Relaxed structures: Fm-3m Al(100) on Pnma Ir2Si(100)

4 cells of Al(100) on 1 of Ir2Si(100), with [001] along [010]; the film is strained by +0.0% and −3.9% in the plane and +2.4% along its normal. The learned potential PET-MAD placed the film on the substrate, for up to three pairs of terminations. DFT then relaxed up to 6 Å on each side of the interface, with the rest of the substrate held and the rest of the film rigid, and the same atoms of each slab alone.

The interface (Al24Ir20Si10), relaxed in r2SCAN+rVV10:
54
Lattice="3.9764 0 0 0 7.6457 0 0 0 38.4" pbc="T T F"
Ir 0.996 0.569 7.12
Si 0.997 2.973 7.176
Si 2.983 6.789 7.482
Ir 2.985 4.246 7.807
Ir 2.985 1.667 8.586
Ir 0.997 5.964 8.702
Si 0.994 0.666 9.584
Ir 0.995 3.304 9.609
Si 2.982 4.645 10.167
Ir 2.982 7.104 10.37
Ir 2.984 2.278 11.182
Ir 0.995 5.41 11.392
Ir 0.994 0.564 12.094
Si 0.994 3.05 12.331
Si 2.982 6.873 12.796
Ir 2.982 4.387 13.033
Ir 2.982 1.534 13.755
Ir 0.994 6.149 14.031
Ir 0.994 3.285 14.742
Si 0.994 0.789 15.003
Si 2.982 4.624 15.448
Ir 2.982 7.122 15.725
Ir 2.982 2.236 16.371
Ir 0.994 5.44 16.636
Si 0.994 3.104 17.329
Ir 0.992 0.536 17.453
Ir 2.982 4.312 18.198
Si 2.981 6.938 18.26
Ir 2.979 1.663 19.145
Ir 0.993 5.889 19.421
Al 0.991 3.331 19.846
Al 0.991 0.569 20.235
Al 2.981 5.19 20.662
Al 2.979 2.212 21.475
Al 0.992 6.148 22.134
Al 2.979 0.073 23.128
Al 2.979 4.333 23.148
Al 0.991 2.149 23.177
Al 0.99 4.116 25.135
Al 0.99 0.232 25.159
Al 2.978 2.169 25.181
Al 2.978 6.015 25.255
Al 2.978 0.263 27.233
Al 0.99 2.174 27.233
Al 2.978 4.086 27.233
Al 0.99 5.997 27.233
Al 0.988 0.263 29.281
Al 2.977 2.174 29.281
Al 0.988 4.086 29.281
Al 2.977 5.997 29.281
Al 2.979 0.262 31.343
Al 0.991 2.173 31.343
Al 2.979 4.084 31.343
Al 0.991 5.996 31.343

The strained slab of Fm-3m Al(100) alone (Al24), relaxed in r2SCAN+rVV10:
24
Lattice="3.9764 0 0 0 7.6457 0 0 0 24" pbc="T T F"
Al 0.988 0.286 6.868
Al 2.977 2.197 6.868
Al 0.988 4.109 6.868
Al 2.977 6.02 6.868
Al 2.977 0.286 8.927
Al 0.989 2.198 8.927
Al 2.977 4.109 8.927
Al 0.989 6.02 8.927
Al 0.988 0.286 10.957
Al 2.976 2.197 10.957
Al 0.988 4.109 10.957
Al 2.976 6.02 10.957
Al 2.976 0.286 13.021
Al 0.988 2.198 13.021
Al 2.976 4.109 13.021
Al 0.988 6.021 13.021
Al 0.986 0.286 15.069
Al 2.975 2.198 15.069
Al 0.986 4.109 15.069
Al 2.975 6.021 15.069
Al 2.978 0.285 17.131
Al 0.989 2.196 17.131
Al 2.978 4.108 17.131
Al 0.989 6.019 17.131

The interface (Al24Ir20Si10), relaxed in r2SCAN+rVV10:
54
Lattice="3.9764 0 0 0 7.6457 0 0 0 38.4" pbc="T T F"
Ir 0.999 5.41 7.013
Si 2.984 6.745 7.313
Ir 0.99 0.421 7.777
Si 0.999 2.892 7.766
Ir 2.988 4.162 8.412
Ir 2.985 1.65 9.258
Ir 0.998 5.936 9.483
Si 0.995 0.639 10.235
Ir 0.995 3.295 10.272
Si 2.982 4.69 10.744
Ir 2.983 7.099 11.084
Ir 2.984 2.276 11.846
Ir 0.995 5.395 12.091
Ir 0.994 0.564 12.769
Si 0.994 3.05 13.006
Si 2.982 6.873 13.472
Ir 2.982 4.387 13.709
Ir 2.982 1.585 14.455
Ir 0.994 6.091 14.684
Ir 0.994 3.31 15.444
Si 0.994 0.801 15.565
Si 2.982 4.636 16.108
Ir 2.982 7.109 16.228
Ir 2.982 2.397 17.16
Ir 0.994 5.45 17.432
Ir 0.994 0.564 17.889
Si 0.994 3.129 18.303
Si 2.982 6.75 18.52
Ir 2.982 4.459 19.279
Ir 2.982 1.158 19.722
Al 0.994 4.777 20.824
Al 0.994 1.029 21.117
Al 2.982 6.689 21.105
Al 2.982 2.992 21.348
Al 0.993 6.732 23.038
Al 0.993 2.98 23.205
Al 2.981 1.015 23.299
Al 2.981 4.886 23.295
Al 0.993 1.042 25.312
Al 2.981 2.957 25.334
Al 0.993 4.886 25.277
Al 2.981 6.796 25.316
Al 2.981 1.054 27.354
Al 0.993 2.966 27.354
Al 2.981 4.877 27.354
Al 0.993 6.789 27.354
Al 0.992 1.054 29.402
Al 2.98 2.966 29.402
Al 0.992 4.877 29.402
Al 2.98 6.789 29.402
Al 2.983 1.053 31.464
Al 0.995 2.964 31.464
Al 2.983 4.876 31.464
Al 0.995 6.787 31.464

The interface (Al24Ir20Si10), relaxed in r2SCAN+rVV10:
54
Lattice="3.9764 0 0 0 7.6457 0 0 0 38.4" pbc="T T F"
Ir 2.989 2.052 7.003
Si 0.998 3.178 7.78
Ir 0.998 0.497 7.94
Si 2.985 6.734 8.098
Ir 2.985 4.365 8.527
Ir 2.985 1.531 9.48
Ir 0.997 5.991 9.571
Ir 0.995 3.302 10.306
Si 0.995 0.639 10.479
Si 2.982 4.63 10.925
Ir 2.982 7.058 11.263
Ir 2.983 2.298 11.993
Ir 0.995 5.354 12.219
Ir 0.994 0.564 12.932
Si 0.994 3.05 13.17
Si 2.982 6.873 13.635
Ir 2.982 4.387 13.872
Ir 2.982 1.514 14.602
Ir 0.994 6.1 14.846
Ir 0.994 3.234 15.538
Si 0.994 0.793 15.868
Si 2.982 4.587 16.268
Ir 2.982 7.078 16.497
Ir 2.982 2.315 17.211
Ir 0.994 5.297 17.462
Ir 0.994 0.642 18.275
Si 0.994 3.023 18.449
Si 2.982 7.053 18.862
Ir 2.982 4.144 19.346
Ir 0.994 6.104 19.955
Al 2.982 2.291 20.995
Al 0.994 0.545 21.101
Al 0.994 4 21.126
Al 2.982 6.001 21.419
Al 0.994 2.263 23.176
Al 2.982 0.362 23.257
Al 0.994 6.066 23.298
Al 2.982 4.122 23.362
Al 0.994 0.325 25.361
Al 2.982 2.213 25.361
Al 0.994 4.131 25.372
Al 2.982 6.076 25.393
Al 2.982 0.307 27.423
Al 0.994 2.219 27.423
Al 2.982 4.13 27.423
Al 0.994 6.042 27.423
Al 0.993 0.307 29.472
Al 2.981 2.219 29.472
Al 0.993 4.13 29.472
Al 2.981 6.041 29.472
Al 2.984 0.306 31.533
Al 0.996 2.217 31.533
Al 2.984 4.129 31.533
Al 0.996 6.04 31.533
